Relaxed structures: Pbam Ru5Si3(110) on P-3m1 Mg3Sb2(0001)

2 cells of Ru5Si3(110) on 5 of Mg3Sb2(0001), with [001] along [1-100]; the film is strained by +2.8% and −1.7% in the plane and −0.1% along its normal. The learned potential PET-MAD placed the film on the substrate, for up to three pairs of terminations. DFT then relaxed up to 6 Å on each side of the interface, with the rest of the substrate held and the rest of the film rigid, and the same atoms of each slab alone.

The interface (60 Mg, 60 Ru, 40 Sb and 36 Si atoms), relaxed in r2SCAN+rVV10:
196
Lattice="0 7.8965 0 -11.3976 -3.9483 0 0 0 53.76" pbc="T T F"
Mg -9.12 -2.626 6.517
Mg -6.841 1.322 6.517
Mg -2.282 1.322 6.517
Mg -4.561 5.27 6.517
Mg -0.002 5.27 6.517
Sb -6.84 -1.31 7.229
Sb -9.12 2.638 7.229
Sb -4.561 2.638 7.229
Sb -0.002 2.638 7.229
Sb -2.281 6.586 7.229
Mg -11.39 -3.945 8.965
Mg -9.11 0.003 8.965
Mg -4.551 0.003 8.965
Mg -6.831 3.952 8.965
Mg -2.272 3.952 8.965
Sb -9.117 -2.633 10.554
Sb -6.838 1.315 10.554
Sb -2.279 1.315 10.554
Sb -4.558 5.263 10.554
Sb 0.001 5.263 10.554
Mg -6.839 -1.316 11.56
Mg -9.118 2.632 11.56
Mg -4.559 2.632 11.56
Mg 0 2.632 11.56
Mg -2.28 6.58 11.56
Mg -9.118 -2.632 13.477
Mg -6.839 1.316 13.477
Mg -2.28 1.316 13.477
Mg -4.559 5.264 13.477
Mg 0 5.264 13.477
Sb -6.839 -1.316 14.482
Sb -9.118 2.632 14.482
Sb -4.559 2.632 14.482
Sb 0 2.632 14.482
Sb -2.28 6.58 14.482
Mg -9.118 0 16.12
Mg -4.559 0 16.12
Mg 0 0 16.12
Mg -6.839 3.948 16.12
Mg -2.28 3.948 16.12
Sb -9.118 -2.632 17.757
Sb -6.839 1.316 17.757
Sb -2.28 1.316 17.757
Sb -4.559 5.264 17.757
Sb 0 5.264 17.757
Mg -6.839 -1.316 18.763
Mg -9.118 2.632 18.763
Mg -4.559 2.632 18.763
Mg 0 2.632 18.763
Mg -2.28 6.58 18.763
Mg -9.118 -2.632 20.68
Mg -6.839 1.316 20.68
Mg -2.28 1.316 20.68
Mg -4.559 5.264 20.68
Mg 0 5.264 20.68
Sb -6.839 -1.316 21.686
Sb -9.118 2.632 21.686
Sb -4.559 2.632 21.686
Sb 0 2.632 21.686
Sb -2.28 6.58 21.686
Mg -9.118 0 23.323
Mg -4.559 0 23.323
Mg 0 0 23.323
Mg -6.839 3.948 23.323
Mg -2.28 3.948 23.323
Sb -9.118 -2.632 24.96
Sb -6.839 1.316 24.96
Sb -2.28 1.316 24.96
Sb -4.559 5.264 24.96
Sb 0 5.264 24.96
Mg -6.839 -1.316 25.966
Mg -9.118 2.632 25.966
Mg -4.559 2.632 25.966
Mg 0 2.632 25.966
Mg -2.28 6.58 25.966
Mg -9.118 -2.632 27.883
Mg -6.839 1.316 27.883
Mg -2.28 1.316 27.883
Mg -4.559 5.264 27.883
Mg 0 5.264 27.883
Sb -6.8 -1.306 28.836
Sb -9.129 2.627 28.814
Sb -0.039 2.657 28.822
Sb -2.278 6.565 28.938
Sb -4.546 2.605 29.068
Mg -4.544 -0.205 30.443
Mg -0.038 0.13 30.372
Mg -9.21 0.214 30.486
Mg -6.914 4.041 30.462
Mg -2.136 4.005 30.66
Sb -9.14 -2.417 31.638
Sb -11.353 1.667 32.123
Sb -7.311 1.792 32.242
Sb -1.917 1.784 32.599
Sb -4.546 5.492 32.587
Mg -7.021 -0.953 32.718
Mg -4.635 2.574 32.706
Mg -10.864 -0.644 33.326
Mg -10.656 3.9 33.386
Mg -2.273 -0.786 33.458
Ru -9.144 1.642 34.171
Ru -9.038 -2.237 34.311
Ru -6.333 1.6 34.813
Ru -6.214 5.627 34.936
Ru -0.452 5.64 34.9
Ru -0.566 1.604 34.981
Si -7.833 3.635 35.002
Si -4.693 -0.29 35.13
Ru -3.371 1.751 35.083
Si -7.923 -0.308 35.195
Si -4.88 3.59 35.219
Ru -3.418 5.475 35.202
Si -1.591 3.667 35.804
Ru -10.146 -0.345 35.924
Ru -10.047 3.621 35.942
Si -1.306 -0.371 36.13
Ru -8.251 -2.286 36.836
Ru -8.284 1.623 36.776
Ru -6.318 -0.326 36.981
Ru -6.427 3.608 37.001
Si -10.699 1.643 37.144
Si -4.934 1.622 37.08
Si -4.937 5.605 37.136
Si -10.692 -2.309 37.154
Ru -3.497 -0.33 37.257
Ru -1.72 1.725 37.406
Ru -3.64 3.601 37.359
Ru -1.702 5.506 37.397
Si -8.631 -0.33 38.184
Si -8.705 3.612 38.165
Ru -11.248 -0.331 38.42
Ru -11.318 3.613 38.375
Ru -6.605 1.642 38.875
Ru -6.591 5.59 38.9
Ru -9.45 -2.328 39.419
Si -2.237 -0.329 39.437
Ru -9.432 1.65 39.4
Ru -3.755 1.619 39.379
Si -2.213 3.613 39.399
Ru -3.739 5.604 39.376
Si -5.314 -0.326 39.494
Si -5.292 3.609 39.471
Ru -0.887 1.646 39.937
Ru -0.887 5.594 39.937
Ru -7.625 -0.338 40.437
Ru -7.625 3.61 40.437
Si -10.38 -0.355 40.622
Si -10.38 3.593 40.622
Ru -3.869 -0.333 41.448
Ru -5.789 1.661 41.379
Ru -3.869 3.615 41.448
Ru -5.789 5.609 41.379
Si -8.179 -2.315 41.703
Si -8.179 1.633 41.703
Si -2.485 1.634 41.7
Si -2.485 5.582 41.7
Ru -10.572 -2.34 42.026
Ru -1.104 -0.348 41.957
Ru -10.572 1.608 42.026
Ru -1.104 3.6 41.957
Si -6.133 -0.322 42.665
Si -6.133 3.626 42.665
Ru -8.757 -0.345 42.965
Ru -8.757 3.603 42.965
Ru -4.077 1.637 43.434
Ru -4.077 5.585 43.434
Ru -6.949 -2.312 43.983
Si -11.087 -0.345 43.995
Si -2.727 -0.343 43.956
Ru -6.949 1.637 43.983
Ru -1.221 1.629 44.024
Si -11.087 3.603 43.995
Si -2.727 3.605 43.956
Ru -1.221 5.577 44.024
Ru -9.778 -2.318 44.532
Ru -9.778 1.63 44.532
Ru -5.101 -0.338 44.866
Ru -5.101 3.61 44.866
Si -7.799 -0.335 45.202
Si -7.799 3.613 45.202
Ru -3.256 1.633 45.929
Ru -3.256 5.582 45.929
Ru -1.429 -0.342 46.034
Ru -1.429 3.607 46.034
Si -5.683 1.637 46.138
Si -5.683 5.585 46.138
Si -0.045 1.633 46.306
Si -0.045 5.581 46.306
Ru -9.998 -0.343 46.393
Ru -9.998 3.606 46.393
Ru -8.099 -2.307 46.551
Ru -8.099 1.641 46.551
Si -3.926 -0.34 47.052
Si -3.926 3.608 47.052
Ru -6.363 -0.339 47.307
Ru -6.363 3.61 47.307

The strained slab of Pbam Ru5Si3(110) alone (60 Ru and 36 Si atoms), relaxed in r2SCAN+rVV10:
96
Lattice="0 7.8965 0 -11.3976 -3.9483 0 0 0 25.92" pbc="T T F"
Ru -9.249 -2.303 6.538
Ru -9.249 1.647 6.538
Si -7.861 -0.327 6.98
Ru -6.247 1.641 7.011
Si -7.858 3.621 6.975
Ru -6.247 5.606 7.01
Si -4.76 -0.328 7.131
Si -4.766 3.62 7.13
Ru -0.451 1.646 7.152
Ru -0.452 5.593 7.152
Ru -3.342 1.644 7.372
Ru -3.342 5.591 7.372
Ru -10.2 -0.327 7.854
Ru -10.2 3.622 7.853
Si -1.561 -0.326 8.077
Si -1.563 3.623 8.075
Ru -8.335 -2.305 8.868
Ru -8.336 1.644 8.868
Ru -6.471 -0.328 8.992
Ru -6.468 3.62 8.983
Si -5.026 1.646 9.181
Si -5.026 5.594 9.18
Si -10.743 -2.3 9.29
Si -10.743 1.648 9.29
Ru -3.674 -0.33 9.404
Ru -3.673 3.618 9.406
Ru -1.77 1.65 9.543
Ru -1.77 5.597 9.543
Si -8.596 -0.333 10.302
Si -8.593 3.616 10.302
Ru -11.288 -0.327 10.459
Ru -11.288 3.621 10.457
Ru -6.638 1.648 10.967
Ru -6.638 5.594 10.967
Si -2.228 -0.324 11.438
Si -2.228 3.624 11.438
Ru -9.46 -2.307 11.49
Ru -9.46 1.642 11.491
Ru -3.773 1.646 11.472
Ru -3.773 5.595 11.472
Si -5.314 -0.327 11.569
Si -5.312 3.621 11.568
Ru -0.906 1.653 12.038
Ru -0.906 5.601 12.038
Ru -7.644 -0.331 12.538
Ru -7.644 3.617 12.538
Si -10.399 -0.348 12.723
Si -10.399 3.6 12.723
Ru -3.888 -0.327 13.549
Ru -5.808 1.668 13.48
Ru -3.888 3.622 13.549
Ru -5.808 5.616 13.48
Si -8.198 -2.309 13.804
Si -8.198 1.64 13.804
Si -2.504 1.641 13.801
Si -2.504 5.589 13.801
Ru -10.591 -2.333 14.127
Ru -1.123 -0.341 14.057
Ru -10.591 1.615 14.127
Ru -1.123 3.607 14.057
Si -6.152 -0.315 14.766
Si -6.152 3.633 14.766
Ru -8.776 -0.339 15.065
Ru -8.776 3.61 15.065
Ru -4.095 1.643 15.535
Ru -4.095 5.591 15.535
Ru -6.968 -2.305 16.084
Si -11.106 -0.339 16.095
Si -2.745 -0.336 16.056
Ru -6.968 1.643 16.084
Ru -1.24 1.635 16.125
Si -11.106 3.61 16.095
Si -2.745 3.612 16.056
Ru -1.24 5.584 16.125
Ru -9.797 -2.311 16.632
Ru -9.797 1.637 16.632
Ru -5.12 -0.332 16.967
Ru -5.12 3.617 16.967
Si -7.818 -0.329 17.303
Si -7.818 3.62 17.303
Ru -3.275 1.64 18.03
Ru -3.275 5.588 18.03
Ru -1.447 -0.335 18.135
Ru -1.447 3.613 18.135
Si -5.702 1.644 18.238
Si -5.702 5.592 18.238
Si -0.063 1.639 18.407
Si -0.063 5.587 18.407
Ru -10.017 -0.336 18.494
Ru -10.017 3.612 18.494
Ru -8.117 -2.3 18.652
Ru -8.117 1.648 18.652
Si -3.944 -0.334 19.153
Si -3.944 3.615 19.153
Ru -6.382 -0.332 19.408
Ru -6.382 3.616 19.408

The interface (60 Mg, 60 Ru, 40 Sb and 36 Si atoms), relaxed in r2SCAN+rVV10:
196
Lattice="0 7.8965 0 -11.3976 -3.9483 0 0 0 53.76" pbc="T T F"
Mg -9.12 -2.626 6.52
Mg -6.841 1.322 6.52
Mg -2.282 1.322 6.52
Mg -4.561 5.27 6.52
Mg -0.002 5.27 6.52
Sb -6.84 -1.31 7.232
Sb -9.12 2.638 7.232
Sb -4.561 2.638 7.232
Sb -0.002 2.638 7.232
Sb -2.281 6.586 7.232
Mg -11.39 -3.945 8.968
Mg -9.11 0.003 8.968
Mg -4.551 0.003 8.968
Mg -6.831 3.952 8.968
Mg -2.272 3.952 8.968
Sb -9.117 -2.633 10.557
Sb -6.838 1.315 10.557
Sb -2.279 1.315 10.557
Sb -4.558 5.263 10.557
Sb 0.001 5.263 10.557
Mg -6.839 -1.316 11.563
Mg -9.118 2.632 11.563
Mg -4.559 2.632 11.563
Mg 0 2.632 11.563
Mg -2.28 6.58 11.563
Mg -9.118 -2.632 13.48
Mg -6.839 1.316 13.48
Mg -2.28 1.316 13.48
Mg -4.559 5.264 13.48
Mg 0 5.264 13.48
Sb -6.839 -1.316 14.486
Sb -9.118 2.632 14.486
Sb -4.559 2.632 14.486
Sb 0 2.632 14.486
Sb -2.28 6.58 14.486
Mg -9.118 0 16.123
Mg -4.559 0 16.123
Mg 0 0 16.123
Mg -6.839 3.948 16.123
Mg -2.28 3.948 16.123
Sb -9.118 -2.632 17.761
Sb -6.839 1.316 17.761
Sb -2.28 1.316 17.761
Sb -4.559 5.264 17.761
Sb 0 5.264 17.761
Mg -6.839 -1.316 18.766
Mg -9.118 2.632 18.766
Mg -4.559 2.632 18.766
Mg 0 2.632 18.766
Mg -2.28 6.58 18.766
Mg -9.118 -2.632 20.683
Mg -6.839 1.316 20.683
Mg -2.28 1.316 20.683
Mg -4.559 5.264 20.683
Mg 0 5.264 20.683
Sb -6.839 -1.316 21.689
Sb -9.118 2.632 21.689
Sb -4.559 2.632 21.689
Sb 0 2.632 21.689
Sb -2.28 6.58 21.689
Mg -9.118 0 23.326
Mg -4.559 0 23.326
Mg 0 0 23.326
Mg -6.839 3.948 23.326
Mg -2.28 3.948 23.326
Sb -9.118 -2.632 24.964
Sb -6.839 1.316 24.964
Sb -2.28 1.316 24.964
Sb -4.559 5.264 24.964
Sb 0 5.264 24.964
Mg -6.839 -1.316 25.969
Mg -9.118 2.632 25.969
Mg -4.559 2.632 25.969
Mg 0 2.632 25.969
Mg -2.28 6.58 25.969
Mg -9.118 -2.632 27.887
Mg -6.839 1.316 27.887
Mg -2.28 1.316 27.887
Mg -4.559 5.264 27.887
Mg 0 5.264 27.887
Sb -6.866 -1.379 28.847
Sb -11.367 -1.284 28.945
Sb -4.581 2.59 28.887
Sb -9.138 2.694 28.876
Sb -2.282 6.585 28.965
Mg -9.035 0.159 30.146
Mg -4.774 -0.24 30.514
Mg -2.453 3.883 30.518
Mg -0.012 0.115 30.552
Mg -6.893 3.761 30.658
Sb -6.991 0.886 32.012
Sb -4.585 5.078 32.112
Sb -1.714 1.717 32.315
Sb -11.148 2.002 32.534
Mg -10.498 -0.805 32.677
Sb -8.986 4.691 32.8
Mg -2.572 6.815 32.828
Mg -4.393 2.367 33.014
Mg -6.76 -1.428 33.498
Mg -7.104 2.885 33.76
Ru -3.062 4.558 34.546
Ru -2.971 0.845 34.586
Ru -0.806 2.69 34.64
Ru -9.651 2.796 34.724
Ru -1.033 6.573 34.893
Si -10.995 -3.215 34.958
Si -5.208 0.457 35.042
Ru -7.608 0.618 35.031
Si -10.785 0.707 34.991
Si -5.278 4.823 35.075
Ru -9.437 -1.279 35.172
Ru -7.629 4.777 35.287
Ru -5.406 2.647 35.849
Si -3.257 6.622 35.864
Si -2.837 2.696 36.07
Ru -5.823 -1.286 36.441
Si -7.973 2.655 36.476
Ru -1.162 4.537 36.616
Ru -1.184 0.787 36.661
Ru -9.588 0.816 37.082
Ru -9.691 4.531 37.122
Si -11.145 -1.281 37.183
Si -8.115 -1.29 37.236
Ru -3.923 0.686 37.233
Ru -3.91 4.639 37.223
Si -11.22 2.652 37.312
Ru -6.766 0.902 37.6
Ru -6.765 4.414 37.685
Ru -2.103 6.61 38.078
Si -4.94 2.65 38.339
Ru -2.139 2.668 38.314
Si -4.684 -1.295 38.537
Ru -9.737 -1.278 39.116
Ru -0.267 0.698 39.128
Ru -0.267 4.644 39.11
Ru -9.768 2.655 39.265
Si -8.358 0.697 39.422
Si -8.389 4.627 39.432
Si -2.655 0.638 39.459
Si -2.65 4.687 39.477
Ru -6.989 -1.29 39.71
Ru -6.989 2.658 39.71
Ru -5.059 0.667 39.78
Ru -5.059 4.615 39.78
Si -0.468 2.681 40.539
Si -0.468 6.629 40.539
Ru -3.215 2.662 40.72
Ru -3.215 6.61 40.72
Ru -9.96 -3.271 41.225
Ru -9.96 0.678 41.225
Si -5.538 -1.279 41.677
Si -5.538 2.67 41.677
Si -8.648 -1.29 41.834
Ru -7.092 0.69 41.763
Ru -1.396 0.695 41.763
Si -8.648 2.658 41.834
Ru -7.092 4.638 41.763
Ru -1.396 4.643 41.763
Ru -4.234 0.704 42.3
Ru -4.234 4.652 42.3
Ru -10.961 -1.285 42.77
Ru -10.961 2.663 42.77
Si -2.322 2.669 42.967
Si -2.322 6.617 42.967
Ru -9.113 0.692 43.699
Ru -9.113 4.64 43.699
Ru -7.171 -1.284 43.797
Ru -7.171 2.664 43.797
Si -0.164 0.691 43.984
Si -0.164 4.639 43.984
Si -5.845 0.691 44.088
Si -5.845 4.64 44.088
Ru -4.428 -1.281 44.295
Ru -4.428 2.667 44.295
Ru -2.56 0.695 44.398
Ru -2.56 4.643 44.398
Si -9.434 -1.282 44.966
Si -9.434 2.666 44.966
Ru -0.785 2.665 45.228
Ru -0.785 6.613 45.228
Ru -7.598 0.695 45.869
Ru -7.598 4.643 45.869
Ru -10.35 -3.255 46.171
Si -6.217 -1.28 46.181
Ru -10.35 0.694 46.171
Si -6.217 2.669 46.181
Ru -4.62 0.693 46.261
Si -2.998 2.668 46.263
Ru -4.62 4.641 46.261
Si -2.998 6.616 46.263
Ru -1.623 0.693 46.914
Ru -1.623 4.641 46.914
Ru -8.738 -1.285 47.164
Ru -8.738 2.664 47.164
Si -11.185 -1.281 47.349
Si -11.185 2.667 47.349

The strained slab of Pbam Ru5Si3(110) alone (60 Ru and 36 Si atoms), relaxed in r2SCAN+rVV10:
96
Lattice="0 7.8965 0 -11.3976 -3.9483 0 0 0 25.6" pbc="T T F"
Si -5.647 0.669 6.537
Ru -3.275 0.671 6.509
Ru -0.795 2.637 6.496
Ru -3.264 4.619 6.509
Ru -0.795 6.586 6.495
Si -10.791 -3.287 6.61
Si -10.793 0.662 6.612
Si -5.642 4.617 6.597
Ru -9.369 -1.314 6.985
Ru -7.947 0.659 6.977
Ru -9.367 2.631 6.984
Ru -7.959 4.609 6.971
Ru -5.339 -1.293 7.692
Ru -5.339 2.631 7.692
Si -2.864 2.642 7.715
Si -2.864 6.594 7.714
Ru -1.194 0.666 8.363
Ru -1.196 4.614 8.363
Si -11.247 -1.308 8.888
Si -11.247 2.641 8.886
Ru -9.737 -3.284 8.975
Si -8.035 -1.305 8.971
Ru -9.743 0.665 8.976
Si -8.035 2.641 8.971
Ru -3.871 0.67 9.086
Ru -3.876 4.619 9.081
Ru -6.767 0.669 9.316
Ru -6.764 4.617 9.309
Ru -2.068 2.644 9.994
Ru -2.067 6.591 9.994
Si -4.958 -1.313 10.102
Si -4.957 2.635 10.102
Ru -9.791 -1.306 10.907
Ru -0.306 0.681 10.893
Ru -9.792 2.643 10.907
Ru -0.307 4.629 10.894
Si -8.382 0.668 11.207
Si -2.708 0.671 11.249
Si -8.381 4.616 11.206
Si -2.71 4.619 11.247
Ru -7.045 -1.307 11.452
Ru -5.115 0.649 11.522
Ru -7.045 2.641 11.452
Ru -5.115 4.597 11.522
Si -0.524 2.663 12.281
Si -0.524 6.612 12.281
Ru -3.271 2.645 12.462
Ru -3.271 6.593 12.462
Ru -10.016 -3.288 12.967
Ru -10.016 0.66 12.967
Si -5.595 -1.296 13.419
Si -5.595 2.652 13.419
Ru -7.148 0.673 13.505
Ru -1.452 0.677 13.504
Ru -7.148 4.621 13.505
Ru -1.452 4.626 13.504
Si -8.704 -1.308 13.576
Si -8.704 2.641 13.576
Ru -4.29 0.687 14.042
Ru -4.29 4.635 14.042
Ru -11.017 -1.303 14.512
Ru -11.017 2.646 14.512
Si -2.378 2.651 14.709
Si -2.378 6.599 14.709
Ru -9.169 0.675 15.441
Ru -9.169 4.623 15.441
Ru -7.228 -1.301 15.539
Ru -7.228 2.647 15.539
Si -0.22 0.673 15.726
Si -0.22 4.621 15.726
Si -5.901 0.674 15.83
Si -5.901 4.622 15.83
Ru -4.484 -1.299 16.037
Ru -4.484 2.649 16.037
Ru -2.616 0.678 16.14
Ru -2.616 4.626 16.14
Si -9.49 -1.3 16.708
Si -9.49 2.649 16.708
Ru -0.841 2.648 16.97
Ru -0.841 6.596 16.97
Ru -7.654 0.677 17.611
Ru -7.654 4.626 17.611
Ru -10.406 -3.272 17.913
Si -6.273 -1.297 17.923
Ru -10.406 0.676 17.913
Si -6.273 2.651 17.923
Ru -4.676 0.676 18.002
Si -3.054 2.651 18.005
Ru -4.676 4.624 18.002
Si -3.054 6.599 18.005
Ru -1.679 0.675 18.656
Ru -1.679 4.623 18.656
Ru -8.794 -1.302 18.906
Ru -8.794 2.646 18.906
Si -11.241 -1.299 19.091
Si -11.241 2.65 19.091

The interface (60 Mg, 60 Ru, 40 Sb and 36 Si atoms), relaxed in r2SCAN+rVV10:
196
Lattice="0 7.8965 0 -11.3976 -3.9483 0 0 0 53.76" pbc="T T F"
Mg -9.12 -2.626 6.545
Mg -6.841 1.322 6.545
Mg -2.282 1.322 6.545
Mg -4.561 5.27 6.545
Mg -0.002 5.27 6.545
Sb -6.84 -1.31 7.257
Sb -9.12 2.638 7.257
Sb -4.561 2.638 7.257
Sb -0.002 2.638 7.257
Sb -2.281 6.586 7.257
Mg -11.39 -3.945 8.994
Mg -9.11 0.003 8.994
Mg -4.551 0.003 8.994
Mg -6.831 3.952 8.994
Mg -2.272 3.952 8.994
Sb -9.117 -2.633 10.582
Sb -6.838 1.315 10.582
Sb -2.279 1.315 10.582
Sb -4.558 5.263 10.582
Sb 0.001 5.263 10.582
Mg -6.839 -1.316 11.588
Mg -9.118 2.632 11.588
Mg -4.559 2.632 11.588
Mg 0 2.632 11.588
Mg -2.28 6.58 11.588
Mg -9.118 -2.632 13.505
Mg -6.839 1.316 13.505
Mg -2.28 1.316 13.505
Mg -4.559 5.264 13.505
Mg 0 5.264 13.505
Sb -6.839 -1.316 14.511
Sb -9.118 2.632 14.511
Sb -4.559 2.632 14.511
Sb 0 2.632 14.511
Sb -2.28 6.58 14.511
Mg -9.118 0 16.148
Mg -4.559 0 16.148
Mg 0 0 16.148
Mg -6.839 3.948 16.148
Mg -2.28 3.948 16.148
Sb -9.118 -2.632 17.786
Sb -6.839 1.316 17.786
Sb -2.28 1.316 17.786
Sb -4.559 5.264 17.786
Sb 0 5.264 17.786
Mg -6.839 -1.316 18.791
Mg -9.118 2.632 18.791
Mg -4.559 2.632 18.791
Mg 0 2.632 18.791
Mg -2.28 6.58 18.791
Mg -9.118 -2.632 20.709
Mg -6.839 1.316 20.709
Mg -2.28 1.316 20.709
Mg -4.559 5.264 20.709
Mg 0 5.264 20.709
Sb -6.839 -1.316 21.714
Sb -9.118 2.632 21.714
Sb -4.559 2.632 21.714
Sb 0 2.632 21.714
Sb -2.28 6.58 21.714
Mg -9.118 0 23.351
Mg -4.559 0 23.351
Mg 0 0 23.351
Mg -6.839 3.948 23.351
Mg -2.28 3.948 23.351
Sb -9.118 -2.632 24.989
Sb -6.839 1.316 24.989
Sb -2.28 1.316 24.989
Sb -4.559 5.264 24.989
Sb 0 5.264 24.989
Mg -6.839 -1.316 25.994
Mg -9.118 2.632 25.994
Mg -4.559 2.632 25.994
Mg 0 2.632 25.994
Mg -2.28 6.58 25.994
Mg -9.118 -2.632 27.912
Mg -6.839 1.316 27.912
Mg -2.28 1.316 27.912
Mg -4.559 5.264 27.912
Mg 0 5.264 27.912
Sb -9.105 2.611 28.808
Sb -6.848 -1.319 28.882
Sb -0.009 2.621 28.94
Sb -2.311 6.608 28.901
Sb -4.557 2.646 29.094
Mg -4.75 -0.029 30.445
Mg -7.018 3.958 30.362
Mg -11.106 -3.827 30.534
Mg -9.031 0.016 30.564
Mg -2.119 4.168 30.74
Sb -11.261 1.487 31.816
Sb -8.905 -2.672 32.09
Sb -7.009 1.581 32.235
Sb -3.999 5.883 32.421
Mg -4.501 2.918 32.619
Mg -6.738 -1.219 33.149
Sb -1.622 2.241 33.06
Mg -1.529 7.233 33.288
Mg -10.161 -0.634 33.573
Mg -9.684 2.774 33.636
Ru -7.654 4.494 34.488
Si -5.28 4.763 34.627
Si -5.31 0.815 34.725
Ru -7.737 0.896 34.688
Ru -3.531 -1.036 35.038
Ru -3.455 2.487 35.057
Ru -0.569 2.79 35.645
Si -2.055 4.764 35.848
Ru -0.459 6.672 35.765
Si -10.314 -3.183 35.853
Ru -6.183 -1.214 35.861
Si -10.33 0.75 35.919
Si -2.072 0.705 35.919
Ru -6.11 2.804 35.89
Ru -8.972 -1.201 36.057
Ru -9.02 2.698 36.215
Ru -4.227 4.719 36.684
Si -7.391 4.743 36.815
Ru -4.385 0.747 36.891
Si -7.017 0.794 37.048
Ru -2.517 2.712 37.64
Ru -2.526 6.696 37.629
Ru -0.607 0.775 37.756
Ru -0.626 4.708 37.805
Si -10.624 -1.191 37.905
Si -4.934 -1.264 38.036
Si -10.625 2.724 38.045
Si -4.903 2.785 38.053
Ru -9.312 -3.168 38.228
Ru -9.242 0.746 38.21
Ru -7.371 -1.236 38.322
Ru -7.353 2.802 38.323
Si -2.745 0.763 39.098
Si -2.785 4.707 39.089
Ru -5.534 0.773 39.284
Ru -5.463 4.713 39.272
Ru -0.831 2.725 39.744
Ru -0.861 6.697 39.761
Si -7.819 0.767 40.211
Si -7.819 4.715 40.211
Ru -9.373 -1.212 40.297
Ru -3.677 -1.208 40.297
Ru -9.373 2.736 40.297
Ru -3.677 2.74 40.297
Si -10.928 -3.193 40.368
Si -10.928 0.756 40.368
Ru -6.514 -1.198 40.834
Ru -6.514 2.75 40.834
Ru -1.855 0.766 41.334
Ru -1.855 4.714 41.334
Si -4.61 0.749 41.52
Si -4.61 4.698 41.52
Ru -9.496 -3.178 42.346
Ru -9.496 0.771 42.346
Ru -0.018 2.765 42.276
Ru -0.018 6.713 42.276
Si -2.429 2.74 42.536
Si -2.429 6.688 42.536
Si -8.154 -1.204 42.591
Si -8.154 2.744 42.591
Ru -6.736 0.767 42.844
Ru -6.736 4.716 42.844
Ru -4.832 -1.215 42.9
Ru -4.832 2.733 42.9
Si -0.208 0.781 43.671
Si -0.208 4.729 43.671
Ru -3.083 0.766 43.785
Ru -3.083 4.714 43.785
Ru -9.788 -1.203 44.443
Ru -9.788 2.745 44.443
Ru -1.275 2.745 44.706
Ru -1.275 6.693 44.706
Ru -6.844 -1.208 44.824
Si -8.499 0.77 44.79
Ru -6.844 2.74 44.824
Si -8.499 4.718 44.79
Si -5.333 0.765 44.902
Si -5.333 4.713 44.902
Ru -3.976 -1.208 45.399
Ru -3.976 2.74 45.399
Si -2.249 0.777 46.043
Si -2.249 4.725 46.043
Ru -11.13 -3.178 46.065
Ru -11.13 0.77 46.065
Ru -8.662 -1.209 46.809
Ru -7.19 0.766 46.798
Ru -8.662 2.739 46.809
Ru -7.19 4.715 46.798
Si -11.002 -1.204 47.174
Si -5.728 -1.208 47.151
Si -11.002 2.744 47.174
Si -5.728 2.74 47.151
Ru -4.353 0.766 47.267
Ru -1.955 2.753 47.29
Ru -4.353 4.714 47.267
Ru -1.955 6.702 47.29

The strained slab of Pbam Ru5Si3(110) alone (60 Ru and 36 Si atoms), relaxed in r2SCAN+rVV10:
96
Lattice="0 7.8965 0 -11.3976 -3.9483 0 0 0 25.6" pbc="T T F"
Si -5.316 0.811 6.482
Si -5.318 4.759 6.482
Ru -7.724 0.811 6.622
Ru -7.725 4.76 6.622
Ru -3.49 -1.165 6.978
Ru -3.49 2.78 6.978
Si -10.27 -3.139 7.561
Si -10.267 0.809 7.559
Si -2.021 0.81 7.555
Ru -0.463 2.781 7.571
Si -2.021 4.758 7.554
Ru -0.463 6.735 7.571
Ru -6.118 -1.162 7.684
Ru -6.118 2.786 7.684
Ru -8.989 -1.166 7.963
Ru -8.989 2.784 7.963
Ru -4.245 0.812 8.595
Ru -4.244 4.76 8.593
Si -7.127 0.812 8.836
Si -7.128 4.76 8.835
Ru -2.515 2.781 9.44
Ru -2.515 6.73 9.44
Ru -0.653 4.76 9.548
Ru -0.653 0.812 9.551
Si -10.641 -1.163 9.782
Si -10.641 2.785 9.782
Si -4.923 -1.161 9.866
Si -4.923 2.788 9.866
Ru -9.315 -3.138 10.037
Ru -9.315 0.81 10.037
Ru -7.377 -1.162 10.131
Ru -7.377 2.787 10.131
Si -2.744 0.807 10.897
Si -2.743 4.755 10.896
Ru -5.501 0.815 11.059
Ru -5.501 4.763 11.059
Ru -0.857 2.782 11.559
Ru -0.857 6.73 11.559
Si -7.822 0.812 12.015
Si -7.822 4.76 12.015
Ru -9.376 -1.168 12.101
Ru -3.68 -1.163 12.101
Ru -9.376 2.78 12.101
Ru -3.68 2.785 12.101
Si -10.931 -3.148 12.173
Si -10.931 0.8 12.173
Ru -6.517 -1.154 12.639
Ru -6.517 2.795 12.639
Ru -1.858 0.811 13.138
Ru -1.858 4.759 13.138
Si -4.613 0.794 13.324
Si -4.613 4.742 13.324
Ru -9.499 -3.133 14.15
Ru -9.499 0.816 14.15
Ru -0.021 2.81 14.081
Ru -0.021 6.758 14.081
Si -2.432 2.785 14.34
Si -2.432 6.733 14.34
Si -8.157 -1.16 14.396
Si -8.157 2.789 14.396
Ru -6.739 0.812 14.649
Ru -6.739 4.76 14.649
Ru -4.835 -1.17 14.704
Ru -4.835 2.778 14.704
Si -0.21 0.825 15.475
Si -0.21 4.774 15.475
Ru -3.086 0.81 15.59
Ru -3.086 4.758 15.59
Ru -9.791 -1.159 16.247
Ru -9.791 2.79 16.247
Ru -1.278 2.79 16.51
Ru -1.278 6.738 16.51
Ru -6.847 -1.163 16.629
Si -8.502 0.815 16.594
Ru -6.847 2.785 16.629
Si -8.502 4.763 16.594
Si -5.336 0.81 16.707
Si -5.336 4.758 16.707
Ru -3.979 -1.163 17.204
Ru -3.979 2.785 17.204
Si -2.252 0.821 17.847
Si -2.252 4.77 17.847
Ru -11.133 -3.133 17.869
Ru -11.133 0.815 17.869
Ru -8.665 -1.165 18.613
Ru -7.193 0.811 18.603
Ru -8.665 2.784 18.613
Ru -7.193 4.759 18.603
Si -11.005 -1.159 18.979
Si -5.731 -1.163 18.955
Si -11.005 2.789 18.979
Si -5.731 2.785 18.955
Ru -4.356 0.811 19.071
Ru -1.958 2.798 19.094
Ru -4.356 4.759 19.071
Ru -1.958 6.746 19.094
